Relaxed point defects in BaO5Ca4 (R-3m)

Each is one defect in a periodic cell, named by the atoms that it adds and removes. Nearby atoms may have rearranged, and its site needn't be the most stable one. Unless it was free, the lattice is the bulk crystal's, which may come from another functional.

N in place of one O atom (Ba9Ca36NO44, charge -1), loosely relaxed in r2SCAN:
90
Lattice="-5.2218 -9.0445 0 5.2218 -9.0445 0 1.7406 -5.0247 14.3883" pbc="T T T"
Ba 3.478 -12.055 0.027
Ba 1.741 -9.046 0.024
Ba 5.215 -9.045 0.029
O -3.476 -8.038 1.749
O -0.004 -8.041 1.748
O -1.743 -5.028 1.749
O 0.007 -14.074 1.777
O -1.744 -11.042 1.78
O 1.779 -11.036 1.832
O 3.49 -8.079 1.826
O 1.723 -5.033 1.785
O -0.031 -1.987 1.82
Ca -0.01 -16.075 3.109
Ca -1.74 -13.065 3.066
Ca 1.732 -13.056 3.109
Ca -3.484 -10.058 3.114
Ca 0.003 -10.06 3.109
Ca 3.478 -10.049 3.147
Ca -1.745 -7.035 3.098
Ca 1.748 -7.034 3.11
Ca 0.003 -4.013 3.114
O 0.013 -18.081 4.503
O -1.74 -15.072 4.481
O 1.743 -15.076 4.476
O -3.479 -12.06 4.481
O -0.004 -12.061 4.481
O 3.481 -12.072 4.503
O -1.741 -9.04 4.475
O 1.727 -9.037 4.502
O -0.005 -6.033 4.473
Ca 1.742 -17.083 5.83
Ca -0.003 -14.067 5.827
Ca 3.479 -14.07 5.827
Ca -1.74 -11.057 5.827
Ca 1.736 -11.057 5.834
Ca 5.224 -11.056 5.833
Ca -0.003 -8.04 5.828
Ca 3.479 -8.036 5.832
Ca 1.742 -5.024 5.823
O -0.002 -16.078 7.192
O -1.744 -13.067 7.185
O 1.74 -13.067 7.19
O -3.479 -10.052 7.192
O -0.002 -10.05 7.191
O 3.483 -10.048 7.191
O -1.74 -7.035 7.189
O 1.742 -7.032 7.19
O 0.004 -4.022 7.189
Ca 1.739 -15.076 8.549
Ca 3.483 -12.059 8.549
Ca -1.742 -9.047 8.549
Ca 0.002 -6.03 8.541
Ca 0.003 -18.089 8.557
Ca -1.737 -15.074 8.552
Ca -3.478 -12.058 8.552
Ca -0.001 -12.062 8.55
Ca 1.742 -9.046 8.55
O 1.749 -17.08 9.891
O 0 -14.067 9.895
O 3.488 -14.072 9.892
O -1.735 -11.059 9.895
O 1.739 -11.056 9.893
O 5.222 -11.063 9.894
O 0.003 -8.034 9.892
O 3.476 -8.037 9.896
O 1.736 -5.029 9.894
Ca 1.732 -19.087 11.278
Ca 0.001 -16.091 11.28
Ca 3.487 -16.078 11.258
Ca -1.744 -13.068 11.267
Ca 1.74 -13.066 11.265
Ca 5.223 -13.071 11.264
Ca -0.001 -10.046 11.265
Ca 3.49 -10.045 11.277
Ca 1.736 -7.033 11.269
O 1.759 -21.145 12.601
O 3.533 -18.088 12.598
O 5.218 -15.075 12.625
O -1.765 -15.042 12.605
O 1.767 -15.03 12.594
O -0.005 -12.059 12.637
O 3.454 -12.097 12.595
O 1.698 -9.047 12.601
N 0.021 -18.089 12.771
Ba 1.767 -17.058 14.332
Ba 5.2 -11.09 14.344
Ba 3.441 -20.083 14.379
Ba -0.006 -14.098 14.375
Ba 1.747 -11.05 14.377
Ba 3.45 -8.037 14.354

N in place of one O atom (Ba9Ca36NO44, charge +1, atomic moments summing to 1.4 μB), relaxed in r2SCAN:
90
Lattice="-5.2218 -9.0445 0 5.2218 -9.0445 0 1.7406 -5.0247 14.3883" pbc="T T T"
Ba 0.026 -12.05 0.098
Ba 3.484 -6.048 0.09
Ba 1.679 -2.982 0.112
O 1.71 -11.059 1.729
O 3.469 -8.005 1.725
O -0.006 -14.067 1.767
O -1.748 -11.064 1.762
O -3.49 -8.042 1.759
O -0.001 -8.042 1.757
O -1.746 -5.017 1.758
O 1.74 -5.016 1.763
O -0.03 -1.991 1.771
Ca 0.01 -16.079 3.126
Ca 1.745 -13.076 3.129
Ca -3.493 -10.03 3.131
Ca -0.011 -10.032 3.129
Ca 3.479 -10.048 3.114
Ca -1.747 -7.034 3.111
Ca 1.721 -7.034 3.127
Ca -0.022 -4.02 3.132
Ca -1.747 -13.061 3.151
O -0.015 -18.087 4.465
O -1.746 -15.076 4.472
O 1.736 -15.074 4.471
O -3.489 -12.056 4.476
O -0.002 -12.057 4.472
O 3.471 -12.05 4.464
O -1.747 -9.043 4.473
O 1.738 -9.044 4.461
O -0.006 -6.028 4.474
Ca 1.737 -17.083 5.841
Ca -0.003 -14.072 5.836
Ca 3.478 -14.073 5.835
Ca -1.746 -11.052 5.835
Ca 1.739 -11.053 5.83
Ca 5.218 -11.05 5.839
Ca -0.006 -8.036 5.833
Ca 3.48 -8.041 5.835
Ca 1.734 -5.026 5.833
O 0 -16.079 7.197
O -1.739 -13.069 7.193
O 1.742 -13.067 7.193
O -3.48 -10.05 7.196
O 3.479 -10.05 7.197
O 0.003 -10.049 7.193
O -1.742 -7.036 7.194
O 1.74 -7.038 7.196
O -0.002 -4.021 7.192
Ca -1.75 -15.073 8.532
Ca 1.753 -15.073 8.537
Ca -3.479 -12.074 8.533
Ca 0.001 -12.061 8.538
Ca 3.487 -12.073 8.534
Ca -1.728 -9.042 8.536
Ca 1.734 -9.039 8.533
Ca 0.005 -18.093 8.564
Ca 0.002 -6.032 8.561
O 1.737 -17.091 9.927
O 0.007 -14.071 9.91
O 3.479 -14.07 9.918
O -1.715 -11.07 9.896
O 1.748 -11.059 9.911
O 5.225 -11.053 9.922
O 3.5 -8.05 9.939
O 0.004 -8.047 9.912
O 1.748 -5.027 9.91
Ca 1.837 -19.156 11.214
Ca -0.006 -15.978 11.221
Ca 3.398 -10.1 11.214
Ca 3.474 -16.093 11.273
Ca -1.736 -13.069 11.267
Ca 1.744 -13.067 11.267
Ca 5.228 -13.055 11.271
Ca 0.006 -10.054 11.268
Ca 1.751 -7.042 11.275
O 1.752 -21.107 12.619
N 0.078 -18.108 12.609
O 3.487 -18.101 12.619
O -1.728 -15.083 12.617
O 1.722 -15.099 12.622
O 5.219 -15.075 12.628
O 0.01 -12.065 12.62
O 3.498 -12.026 12.624
O 1.768 -9.055 12.618
Ba -3.479 -14.062 14.343
Ba 3.468 -14.062 14.344
Ba -0.004 -8.049 14.344
Ba -0.007 -14.073 14.383
Ba -1.741 -11.058 14.372
Ba 1.734 -11.055 14.386

N in place of one O atom (Ba9Ca36NO44, charge +3), loosely relaxed in r2SCAN:
90
Lattice="-5.2218 -9.0445 0 5.2218 -9.0445 0 1.7406 -5.0247 14.3883" pbc="T T T"
Ba -5.214 -9.044 0.004
Ba 1.743 -9.021 0
Ba -0.009 -6.03 0.004
O -1.603 -11.061 1.671
O -3.479 -7.929 1.748
O -0.041 -14.043 1.756
O 1.818 -11.051 1.78
O -0.005 -8.041 1.797
O -1.74 -4.966 1.768
O 1.71 -5.002 1.795
O 3.556 -8.122 1.882
O 0.295 -1.927 2.252
Ca -2.958 -9.793 2.893
Ca 0 -15.915 3.014
Ca -1.732 -13.036 3.043
Ca 1.706 -13.062 3.115
Ca 0.105 -10.036 3.109
Ca 1.758 -7.03 3.123
Ca -1.704 -6.947 3.115
Ca 3.356 -10.143 3.159
Ca -0.106 -4.115 3.158
N 0.454 -1.743 3.703
O -3.679 -11.727 4.196
O -1.761 -15.063 4.482
O 1.693 -15.134 4.477
O 3.313 -12.152 4.547
O -0.084 -12.033 4.463
O -1.672 -8.961 4.519
O 1.799 -9.043 4.508
O 0.008 -6.005 4.512
Ca -0.038 -14.058 5.84
Ca 1.862 -17.01 5.939
Ca 3.415 -14.076 5.883
Ca 1.68 -11.079 5.881
Ca -1.724 -10.977 5.869
Ca -0.001 -8.023 5.867
Ca 1.708 -5.084 5.904
Ca 5.087 -11.171 5.956
Ca 3.333 -7.947 5.958
O 1.671 -19.084 7.111
O -0.021 -16.114 7.131
O -1.804 -13.031 7.143
O 3.473 -10.017 7.146
O 3.47 -16.075 7.227
O 1.698 -13.071 7.231
O 5.209 -13.075 7.184
O -0.037 -10.033 7.208
O 1.718 -7.005 7.215
Ca -0.015 -18.081 8.557
Ca 1.71 -15.055 8.592
Ca -1.75 -15.047 8.599
Ca -0.029 -12.057 8.571
Ca 3.444 -12.064 8.603
Ca -3.495 -12.047 8.573
Ca -1.746 -9.036 8.601
Ca 1.715 -9.047 8.597
Ca -0.023 -6.018 8.598
O 1.723 -17.088 9.928
O -0.026 -14.067 9.917
O 3.472 -14.054 9.918
O -1.773 -11.043 9.922
O 1.736 -11.04 9.907
O 5.215 -11.043 9.926
O -0.004 -8.027 9.915
O 3.473 -8.026 9.912
O 1.733 -5.008 9.92
Ca 1.729 -19.085 11.273
Ca -0.01 -16.081 11.274
Ca 3.474 -16.054 11.263
Ca 5.213 -13.057 11.292
Ca -1.76 -13.05 11.277
Ca 1.744 -13.042 11.27
Ca 0.006 -10.05 11.262
Ca 3.472 -10.04 11.287
Ca 1.744 -7.018 11.269
O 3.538 -18.058 12.618
O 1.759 -15.062 12.619
O 3.469 -12.051 12.636
O -0.005 -12.03 12.6
O 1.739 -21.135 12.703
O -0.02 -18.073 12.701
O -1.747 -15.071 12.66
O 5.234 -15.057 12.661
O 1.755 -9.024 12.65
Ba 0.044 -14.025 14.231
Ba -0.007 -8.044 14.259
Ba -1.736 -17.079 14.373
Ba 1.784 -17.078 14.35
Ba 5.195 -11.065 14.365
Ba -1.731 -11.027 14.352

N in place of one O atom (Ba9Ca36NO44, charge +2, atomic moments summing to 0.7 μB), loosely relaxed in r2SCAN:
90
Lattice="-5.2218 -9.0445 0 5.2218 -9.0445 0 1.7406 -5.0247 14.3883" pbc="T T T"
Ba -1.714 -9.044 0.009
Ba 0.025 -12.135 0.082
Ba 5.219 -9.093 0.146
Ba 3.248 -6.188 0.483
O -1.846 -5.063 1.649
O -1.723 -11.065 1.747
O 1.734 -11.114 1.739
O -3.489 -8.038 1.728
O 0.055 -8.025 1.741
O 0.033 -2.002 1.704
O -0.063 -14.125 1.803
O 1.644 -4.942 1.817
O 3.507 -8.198 1.87
Ca 1.73 -13.098 3.12
Ca -3.458 -10.065 3.131
Ca 0.009 -10.067 3.111
Ca 3.468 -10.11 3.148
Ca -1.744 -7.044 3.085
Ca -0.021 -4.02 3.121
Ca 0.024 -16.122 3.194
Ca -1.755 -13.044 3.173
Ca 1.683 -7.091 3.2
O 0.022 -18.123 4.489
O -1.753 -15.095 4.461
O 1.753 -15.098 4.469
O -3.49 -12.058 4.476
O -0.001 -12.069 4.471
O 3.477 -12.092 4.464
O -1.731 -9.053 4.452
O 1.731 -9.069 4.484
O -0.014 -6.044 4.459
Ca 1.76 -17.101 5.83
Ca 0.006 -14.08 5.825
Ca 3.493 -14.084 5.817
Ca -1.732 -11.061 5.834
Ca 1.743 -11.068 5.825
Ca 5.239 -11.067 5.834
Ca 0.002 -8.054 5.827
Ca 3.487 -8.062 5.826
Ca 1.741 -5.033 5.825
O 0.006 -16.087 7.178
O -1.724 -13.082 7.187
O 1.755 -13.068 7.177
O -3.451 -10.052 7.209
O 0.017 -10.056 7.189
O 3.495 -10.057 7.192
O -1.709 -7.04 7.18
O 1.757 -7.04 7.197
O 0.018 -4.036 7.191
Ca -0.001 -18.087 8.507
Ca -1.727 -15.098 8.504
Ca 1.775 -15.068 8.497
Ca -3.461 -12.084 8.526
Ca 0.037 -12.059 8.506
Ca 3.497 -12.065 8.5
Ca -1.673 -9.018 8.478
Ca 1.762 -9.046 8.543
Ca 0.026 -6.039 8.531
O 1.773 -17.01 9.856
O 0.04 -14.096 9.891
O 3.496 -14.059 9.903
O -1.689 -11.101 9.91
O 1.766 -11.082 9.907
O 5.274 -11.066 9.91
O 3.528 -8.05 9.937
O 0.029 -8.033 9.897
O 1.771 -4.982 9.968
Ca 1.906 -18.951 10.97
Ca -1.581 -13.154 11.148
Ca 0.044 -16.042 11.195
Ca 5.116 -13.086 11.194
Ca 3.459 -10.129 11.22
Ca 3.525 -16.066 11.257
Ca 1.758 -13.083 11.257
Ca 0.037 -10.041 11.253
Ca 1.774 -7.016 11.281
O 3.578 -18.043 12.558
O 1.714 -15.146 12.617
O -1.716 -15.036 12.622
O 5.286 -14.973 12.618
O -0.086 -12.066 12.615
O 3.473 -12.113 12.606
O 1.822 -9.049 12.612
N 0.157 -18.526 12.708
O 1.094 -19.509 12.935
Ba 3.448 -14.142 14.335
Ba 1.696 -11.071 14.321
Ba 0.015 -8.059 14.329
Ba 3.381 -20.091 14.382
Ba -1.695 -17.092 14.379

N in place of one O atom (Ba9Ca36NO44, atomic moments summing to 0.7 μB), relaxed in r2SCAN:
90
Lattice="-5.2218 -9.0445 0 5.2218 -9.0445 0 1.7406 -5.0247 14.3883" pbc="T T T"
Ba 3.456 -6.093 0.044
Ba 1.676 -2.996 0.049
O 1.72 -11.062 1.746
O -3.485 -8.037 1.746
O -0.002 -8.04 1.748
O -1.747 -5.022 1.748
O -0.012 -14.074 1.758
O -1.756 -11.051 1.759
O 3.478 -8.068 1.795
O 1.73 -5.026 1.764
O -0.03 -1.995 1.794
Ca -0.004 -16.084 3.117
Ca -1.747 -13.064 3.108
Ca 1.731 -13.066 3.105
Ca 3.472 -10.05 3.119
Ca -3.491 -10.043 3.12
Ca -0.011 -10.05 3.106
Ca -1.748 -7.034 3.101
Ca 1.73 -7.04 3.12
Ca -0.015 -4.019 3.121
O -0.002 -18.086 4.482
O -1.745 -15.073 4.472
O 1.737 -15.074 4.467
O -3.487 -12.057 4.472
O -0.005 -12.059 4.468
O 3.471 -12.064 4.476
O -1.747 -9.041 4.467
O 1.728 -9.045 4.476
O -0.007 -6.03 4.47
Ca 1.738 -17.081 5.832
Ca -0.003 -14.067 5.826
Ca 3.476 -14.069 5.826
Ca -1.744 -11.053 5.826
Ca 1.736 -11.053 5.827
Ca 5.218 -11.051 5.832
Ca -0.006 -8.038 5.826
Ca 3.48 -8.038 5.831
Ca 1.738 -5.022 5.825
O -0.001 -16.074 7.189
O -1.739 -13.061 7.185
O 1.742 -13.061 7.187
O -3.479 -10.049 7.189
O 0.001 -10.047 7.187
O 3.482 -10.046 7.189
O -1.739 -7.031 7.184
O 1.742 -7.031 7.186
O 0.002 -4.016 7.187
Ca -1.74 -15.067 8.54
Ca 1.749 -15.069 8.542
Ca -3.476 -12.06 8.54
Ca 0.004 -12.056 8.542
Ca 3.488 -12.059 8.54
Ca -1.734 -9.038 8.54
Ca 1.742 -9.035 8.538
Ca 0.005 -6.026 8.547
Ca 0.008 -18.084 8.554
O 1.755 -17.075 9.893
O 0.007 -14.054 9.896
O 3.488 -14.062 9.902
O -1.723 -11.055 9.895
O 1.758 -11.042 9.907
O 5.227 -11.047 9.911
O 0.008 -8.035 9.901
O 3.488 -8.037 9.91
O 1.744 -5.022 9.9
Ca 1.784 -19.115 11.242
Ca 0 -16.031 11.241
Ca 3.452 -10.062 11.239
Ca 3.485 -16.075 11.26
Ca -1.739 -13.062 11.265
Ca 1.748 -13.058 11.262
Ca 5.229 -13.057 11.268
Ca 0.007 -10.043 11.263
Ca 1.749 -7.03 11.269
O 1.754 -21.125 12.612
O 3.51 -18.086 12.606
O -1.749 -15.055 12.614
O 1.751 -15.05 12.605
O 5.222 -15.07 12.625
O 0.002 -12.055 12.621
O 3.483 -12.038 12.608
O 1.757 -9.048 12.61
N 0.071 -18.061 12.705
Ba 3.453 -20.091 14.364
Ba 1.725 -17.085 14.374
Ba 5.205 -17.085 14.374
Ba -0.012 -14.082 14.366
Ba 3.467 -14.079 14.375
Ba 6.955 -14.071 14.379
Ba 1.725 -11.057 14.374
